Relaxed structures from a DFT study of atomic H adsorbed on Rh(111) precovered with 3.0 I per nm²

They can include metastable forms and reference structures, such as a clean host or a free molecule. Learned potentials proposed many of the starting structures, and made any amorphous part.

A slab (HI3Rh64), relaxed in rev-vdW-DF2 with the first 32 atoms held:
68
Lattice="10.7803 0 0 -5.3901 9.336 0 0 0 22.5" pbc="T T F"
Rh 0 1.556 6
Rh 2.695 1.556 6
Rh 5.39 1.556 6
Rh 8.085 1.556 6
Rh -1.347 3.89 6
Rh 1.347 3.89 6
Rh 4.043 3.89 6
Rh 6.738 3.89 6
Rh -2.695 6.224 6
Rh 0 6.224 6
Rh 2.695 6.224 6
Rh 5.39 6.224 6
Rh -4.043 8.558 6
Rh -1.348 8.558 6
Rh 1.348 8.558 6
Rh 4.043 8.558 6
Rh 1.347 0.778 8.2
Rh 4.043 0.778 8.2
Rh 6.738 0.778 8.2
Rh 9.433 0.778 8.2
Rh 0 3.112 8.2
Rh 2.695 3.112 8.2
Rh 5.39 3.112 8.2
Rh 8.085 3.112 8.2
Rh -1.347 5.446 8.2
Rh 1.347 5.446 8.2
Rh 4.043 5.446 8.2
Rh 6.738 5.446 8.2
Rh -2.695 7.78 8.2
Rh 0 7.78 8.2
Rh 2.695 7.78 8.2
Rh 5.39 7.78 8.2
Rh 2.689 0.003 10.364
Rh 5.387 0.003 10.367
Rh 8.082 0.002 10.368
Rh 10.775 0.001 10.37
Rh 1.344 2.336 10.367
Rh 4.041 2.335 10.405
Rh 6.734 2.336 10.367
Rh 9.432 2.325 10.39
Rh -0.002 4.669 10.361
Rh 2.692 4.67 10.367
Rh 5.385 4.672 10.364
Rh 8.079 4.668 10.364
Rh -1.35 7.008 10.364
Rh 1.355 7.008 10.39
Rh 4.039 7.006 10.37
Rh 6.729 7.007 10.391
Rh -1.353 3.884 12.549
Rh 1.324 3.904 12.528
Rh 6.749 3.903 12.528
Rh -2.711 6.233 12.55
Rh 0.003 6.232 12.549
Rh -1.353 8.542 12.528
Rh 4.039 8.56 12.53
Rh -0.038 1.588 12.558
Rh 2.715 1.573 12.555
Rh 5.355 1.576 12.557
Rh 8.107 1.583 12.558
Rh 4.038 3.864 12.555
Rh 2.648 6.241 12.558
Rh 5.424 6.237 12.558
Rh -4.037 8.523 12.558
Rh 1.335 8.525 12.558
H -1.355 5.45 13.536
I 1.328 0.783 14.71
I 6.727 0.785 14.711
I 4.028 5.46 14.709

A slab (HI3Rh64), relaxed in rev-vdW-DF2 with the first 32 atoms held:
68
Lattice="10.7803 0 0 -5.3901 9.336 0 0 0 22.5" pbc="T T F"
Rh 0 1.556 6
Rh 2.695 1.556 6
Rh 5.39 1.556 6
Rh 8.085 1.556 6
Rh -1.347 3.89 6
Rh 1.347 3.89 6
Rh 4.043 3.89 6
Rh 6.738 3.89 6
Rh -2.695 6.224 6
Rh 0 6.224 6
Rh 2.695 6.224 6
Rh 5.39 6.224 6
Rh -4.043 8.558 6
Rh -1.348 8.558 6
Rh 1.348 8.558 6
Rh 4.043 8.558 6
Rh 1.347 0.778 8.2
Rh 4.043 0.778 8.2
Rh 6.738 0.778 8.2
Rh 9.433 0.778 8.2
Rh 0 3.112 8.2
Rh 2.695 3.112 8.2
Rh 5.39 3.112 8.2
Rh 8.085 3.112 8.2
Rh -1.347 5.446 8.2
Rh 1.347 5.446 8.2
Rh 4.043 5.446 8.2
Rh 6.738 5.446 8.2
Rh -2.695 7.78 8.2
Rh 0 7.78 8.2
Rh 2.695 7.78 8.2
Rh 5.39 7.78 8.2
Rh 2.686 0.005 10.391
Rh 5.388 0.007 10.355
Rh 8.092 0.004 10.392
Rh 10.775 0.004 10.371
Rh 1.342 2.336 10.371
Rh 4.035 2.338 10.366
Rh 6.736 2.338 10.366
Rh 9.429 2.336 10.369
Rh 0 4.66 10.392
Rh 2.692 4.67 10.367
Rh 5.389 4.668 10.405
Rh 8.081 4.667 10.366
Rh -1.355 7 10.355
Rh 1.347 7.002 10.363
Rh 4.039 7.003 10.367
Rh 6.73 7.006 10.366
Rh 5.386 1.527 12.526
Rh -0.005 1.559 12.53
Rh -2.672 6.242 12.526
Rh -1.347 8.558 12.517
Rh 2.704 1.516 12.56
Rh 8.071 1.523 12.561
Rh -1.326 3.919 12.561
Rh 1.309 3.91 12.554
Rh 4.064 3.905 12.555
Rh 6.702 3.91 12.557
Rh -0.034 6.235 12.555
Rh 2.684 6.23 12.563
Rh 5.387 6.198 12.555
Rh -4.003 8.57 12.56
Rh 1.321 8.582 12.555
Rh 4.005 8.582 12.554
H 1.343 7.005 13.529
I 2.68 3.111 14.705
I 8.072 3.119 14.711
I 5.383 7.793 14.705

A slab (HI3Rh64), relaxed in rev-vdW-DF2 with the first 32 atoms held:
68
Lattice="10.7803 0 0 -5.3901 9.336 0 0 0 22.5" pbc="T T F"
Rh 0 1.556 6
Rh 2.695 1.556 6
Rh 5.39 1.556 6
Rh 8.085 1.556 6
Rh -1.347 3.89 6
Rh 1.347 3.89 6
Rh 4.043 3.89 6
Rh 6.738 3.89 6
Rh -2.695 6.224 6
Rh 0 6.224 6
Rh 2.695 6.224 6
Rh 5.39 6.224 6
Rh -4.043 8.558 6
Rh -1.348 8.558 6
Rh 1.348 8.558 6
Rh 4.043 8.558 6
Rh 1.347 0.778 8.2
Rh 4.043 0.778 8.2
Rh 6.738 0.778 8.2
Rh 9.433 0.778 8.2
Rh 0 3.112 8.2
Rh 2.695 3.112 8.2
Rh 5.39 3.112 8.2
Rh 8.085 3.112 8.2
Rh -1.347 5.446 8.2
Rh 1.347 5.446 8.2
Rh 4.043 5.446 8.2
Rh 6.738 5.446 8.2
Rh -2.695 7.78 8.2
Rh 0 7.78 8.2
Rh 2.695 7.78 8.2
Rh 5.39 7.78 8.2
Rh 0.004 0.006 10.38
Rh 2.683 0.007 10.382
Rh 5.382 0.006 10.365
Rh 8.086 0.006 10.366
Rh 1.344 2.328 10.38
Rh 4.035 2.337 10.366
Rh 6.734 2.333 10.377
Rh 9.428 2.337 10.368
Rh -2.696 4.671 10.377
Rh -0.005 4.664 10.366
Rh 2.692 4.665 10.365
Rh 5.383 4.672 10.377
Rh -1.357 7.006 10.365
Rh 1.341 7.006 10.365
Rh 4.044 7.006 10.365
Rh 6.731 7.007 10.366
Rh 1.339 3.911 12.504
Rh 6.728 3.895 12.499
Rh -1.338 8.552 12.503
Rh 4.02 8.555 12.504
Rh 5.402 1.538 12.576
Rh 8.059 1.541 12.569
Rh 0.008 1.551 12.58
Rh 2.672 1.552 12.571
Rh -1.348 3.92 12.569
Rh 4.023 3.923 12.568
Rh -2.674 6.222 12.576
Rh -0.02 6.223 12.555
Rh 2.697 6.223 12.561
Rh 5.352 6.224 12.568
Rh -4.051 8.58 12.571
Rh 1.339 8.576 12.555
H 1.349 7.001 13.527
I 4.053 2.344 14.724
I 9.418 2.342 14.727
I 6.734 6.988 14.724

A slab (HI3Rh64), relaxed in rev-vdW-DF2 with the first 32 atoms held:
68
Lattice="10.7803 0 0 -5.3901 9.336 0 0 0 22.5" pbc="T T F"
Rh 0 1.556 6
Rh 2.695 1.556 6
Rh 5.39 1.556 6
Rh 8.085 1.556 6
Rh -1.347 3.89 6
Rh 1.347 3.89 6
Rh 4.043 3.89 6
Rh 6.738 3.89 6
Rh -2.695 6.224 6
Rh 0 6.224 6
Rh 2.695 6.224 6
Rh 5.39 6.224 6
Rh -4.043 8.558 6
Rh -1.348 8.558 6
Rh 1.348 8.558 6
Rh 4.043 8.558 6
Rh 1.347 0.778 8.2
Rh 4.043 0.778 8.2
Rh 6.738 0.778 8.2
Rh 9.433 0.778 8.2
Rh 0 3.112 8.2
Rh 2.695 3.112 8.2
Rh 5.39 3.112 8.2
Rh 8.085 3.112 8.2
Rh -1.347 5.446 8.2
Rh 1.347 5.446 8.2
Rh 4.043 5.446 8.2
Rh 6.738 5.446 8.2
Rh -2.695 7.78 8.2
Rh 0 7.78 8.2
Rh 2.695 7.78 8.2
Rh 5.39 7.78 8.2
Rh 0.002 0.004 10.368
Rh 2.687 0.007 10.386
Rh 5.381 0.004 10.356
Rh 8.091 0.004 10.37
Rh 1.345 2.339 10.368
Rh 4.035 2.339 10.367
Rh 6.736 2.341 10.364
Rh 9.427 2.337 10.367
Rh -2.697 4.674 10.377
Rh -0.001 4.66 10.392
Rh 2.692 4.667 10.366
Rh 5.39 4.667 10.402
Rh -1.357 6.996 10.365
Rh 1.344 7.002 10.363
Rh 4.043 6.995 10.365
Rh 6.733 7.006 10.364
Rh -0.009 1.541 12.526
Rh 5.387 1.526 12.523
Rh -1.335 8.568 12.508
Rh 4.022 8.569 12.508
Rh 2.698 1.518 12.559
Rh 8.08 1.504 12.552
Rh -1.323 3.91 12.561
Rh 1.308 3.91 12.555
Rh 4.059 3.909 12.556
Rh 6.701 3.891 12.551
Rh -2.677 6.239 12.575
Rh -0.023 6.231 12.556
Rh 2.699 6.239 12.562
Rh 5.355 6.228 12.57
Rh -4.057 8.589 12.565
Rh 1.333 8.578 12.553
H 1.356 7.012 13.532
I 8.088 3.047 14.705
I 2.685 3.107 14.704
I -4.066 7.055 14.729
